Relaxed structures from a DFT study of the aqueous cleavage of the Si-O bond of Si(OSiH3)2F-OSiH3 (a cluster model of SiO2) by H2SO4; 3 further explicit waters, its parts already together

They can include metastable forms and fragments. Learned potentials proposed many of the starting structures.

The products' complex (1 F, 17 H, 10 O, 1 S and 4 Si atoms, singlet), relaxed in B3LYP-D4 in a continuum of water:
33
pbc="F F F"
F -0.06 3.651 -0.678
Si 0.05 2.18 -0.061
O 1.446 2.035 0.688
Si 3.067 1.862 0.969
O -1.222 1.957 0.871
Si -2.049 1.222 2.104
O 0.308 -1.092 0.962
Si 0.908 -1.497 2.464
O 1.771 -0.457 -1.216
S 1.102 0.391 -2.2
O 0.348 -0.355 -3.193
O -0.072 1.143 -1.348
O 1.934 1.447 -2.729
O -2.747 0.056 -1.491
O -1.696 -2.023 -0.41
O -0.408 -2.924 -2.42
H 3.411 2.721 2.123
H 3.352 0.447 1.285
H 3.819 2.286 -0.232
H -2.7 -0.003 1.598
H -1.104 0.892 3.193
H -3.065 2.186 2.582
H 1.429 -0.296 3.156
H -0.236 -2.06 3.211
H 1.993 -2.498 2.329
H -0.966 -1.67 0.198
H -1.933 0.555 -1.696
H -0.122 -2.071 -2.819
H -3.144 -0.154 -2.351
H -1.209 -2.462 -1.207
H -2.173 -1.205 -0.81
H -0.963 -3.354 -3.09
H 0.932 -0.911 0.215

The reactants' complex (1 F, 17 H, 10 O, 1 S and 4 Si atoms, singlet), relaxed in B3LYP-D4 in a continuum of water:
33
pbc="F F F"
F 1.741 0.459 3.517
Si 1.058 0.693 2.078
O 0.754 2.264 1.999
Si 0.43 3.66 1.175
O 2.12 0.144 1.015
Si 2.669 -0.129 -0.52
O -0.295 -0.208 2.09
Si -1.932 -0.055 2.386
O -0.851 0.699 -2.952
S -1.281 1.053 -1.45
O -2.069 2.258 -1.604
O -2.084 -0.096 -0.981
O -0.057 1.214 -0.685
O 0.315 -2.776 1.024
O -1.127 -2.485 -1.039
O 0.131 -1.826 -3.253
H 0.758 4.77 2.101
H 1.282 3.763 -0.03
H -1.002 3.724 0.825
H 2.793 1.142 -1.262
H 4.012 -0.738 -0.37
H 1.784 -1.076 -1.224
H -2.134 -0.033 3.854
H -2.592 -1.239 1.803
H -2.433 1.202 1.796
H -0.437 -0.206 -3.03
H -0.182 -2.229 -4.08
H 0.001 -3.493 1.597
H 0.14 -1.948 1.518
H -0.515 -2.644 -0.214
H -1.536 -1.556 -0.94
H -0.562 -2.413 -1.868
H 1.1 -1.893 -3.277

An intermediate (1 F, 17 H, 10 O, 1 S and 4 Si atoms, singlet), relaxed in B3LYP-D4 in a continuum of water:
33
pbc="F F F"
F 1.6 1.118 1.617
Si 0.475 0.596 0.439
O 0.085 2.163 0.044
Si 0.559 3.618 0.71
O 1.628 -0.217 -0.426
Si 3.283 -0.294 -0.231
O -0.414 -0.248 1.552
Si -0.401 -0.245 3.217
O -1.65 1.942 -2.051
S -2.055 0.607 -1.302
O -2.894 0.94 -0.183
O -2.634 -0.238 -2.321
O -0.739 0.016 -0.873
O -1.617 -2.639 0.617
O -1.511 -2.743 -1.917
O 0.914 -2.192 -2.295
H 0.205 3.673 2.145
H 2.012 3.829 0.524
H -0.196 4.651 -0.036
H 3.872 1.063 -0.274
H 3.629 -0.969 1.039
H 3.782 -1.092 -1.373
H 0.842 -0.858 3.736
H -1.567 -1.058 3.63
H -0.544 1.137 3.727
H -0.992 2.402 -1.47
H 1.102 -1.434 -1.695
H -2.52 -2.655 0.971
H -1.237 -1.777 0.9
H -1.592 -2.741 -0.879
H -2.019 -1.953 -2.227
H -0.504 -2.534 -2.123
H 1.098 -1.868 -3.192

An intermediate (1 F, 17 H, 10 O, 1 S and 4 Si atoms, singlet), relaxed in B3LYP-D4 in a continuum of water:
33
pbc="F F F"
F -0.315 2.285 -0.784
Si 0.4 0.966 -0.027
O 1.533 1.866 0.742
Si 1.923 3.467 0.906
O -0.966 0.513 0.78
Si -2.387 1.337 1.075
O 1.311 -0.524 0.767
Si 2.355 -0.438 2.104
O 0.311 -1.58 -3.016
S -0.028 -0.176 -2.798
O -1.456 0.014 -2.501
O 0.757 0.177 -1.466
O 0.463 0.724 -3.818
O -1.506 -2.257 0.651
O -2.9 -1.763 -1.291
O 0.903 -2.717 -0.546
H 3.071 3.526 1.838
H 2.306 4.038 -0.406
H 0.778 4.219 1.469
H -3.163 1.515 -0.171
H -3.149 0.493 2.023
H -2.088 2.651 1.687
H 1.675 0.305 3.181
H 2.564 -1.852 2.487
H 3.638 0.183 1.726
H -2.285 -2.045 -0.402
H -0.67 -2.634 0.286
H 1.555 -3.434 -0.52
H -1.255 -1.344 0.917
H -3.026 -2.545 -1.857
H -2.348 -1.091 -1.815
H 0.778 -2.468 -1.492
H 1.22 -1.41 0.273

A reactant or product on its own (1 F, 7 H, 6 O, 1 S and 3 Si atoms, singlet), relaxed in B3LYP-D4 in a continuum of water:
18
pbc="F F F"
O 0.173 1.544 -1.442
S 0.57 2.086 -0.183
O 0.464 3.48 0.089
O 2.048 1.597 0.028
O -0.203 1.343 0.959
Si -0.743 -0.252 1.015
F -1.256 -0.367 2.514
O 0.475 -1.229 0.75
Si 2.015 -1.84 0.658
O -1.967 -0.442 0.026
Si -2.686 -0.459 -1.474
H 2.473 1.99 0.82
H 2.869 -1.137 1.639
H 2.512 -1.631 -0.718
H 1.936 -3.282 0.972
H -3.04 0.93 -1.839
H -1.741 -1.036 -2.454
H -3.899 -1.295 -1.36
